Relaxed crystal structures

V9Te8 (P1), relaxed in r2SCAN:
{"group": "P1", "cell": {"a": 7.396, "b": 7.199, "c": 7.958, "alpha": 74.12, "beta": 74.07, "gamma": 84.85}, "sites": [["V", "1a", 0, 0, 0], ["V", "1a", -0.0102, 0.0348, 0.4935], ["V", "1a", 0.0683, 0.7549, 0.7735], ["V", "1a", 0.0722, 0.7597, 0.3123], ["V", "1a", 0.1353, 0.5185, 0.0843], ["V", "1a", 0.1444, 0.4847, 0.5946], ["V", "1a", 0.3523, 0.8376, 0.9514], ["V", "1a", 0.3603, 0.8403, 0.4462], ["V", "1a", 0.7966, 0.6801, 0.1319], ["Te", "1a", 0.2687, 0.1016, 0.6551], ["Te", "1a", 0.2661, 0.1096, 0.1561], ["Te", "1a", 0.4174, 0.5644, 0.75], ["Te", "1a", 0.4163, 0.5545, 0.2559], ["Te", "1a", 0.7315, 0.9569, 0.8282], ["Te", "1a", 0.7339, 0.9602, 0.3279], ["Te", "1a", 0.874, 0.4229, 0.4326], ["Te", "1a", 0.8782, 0.4122, 0.9256]]}
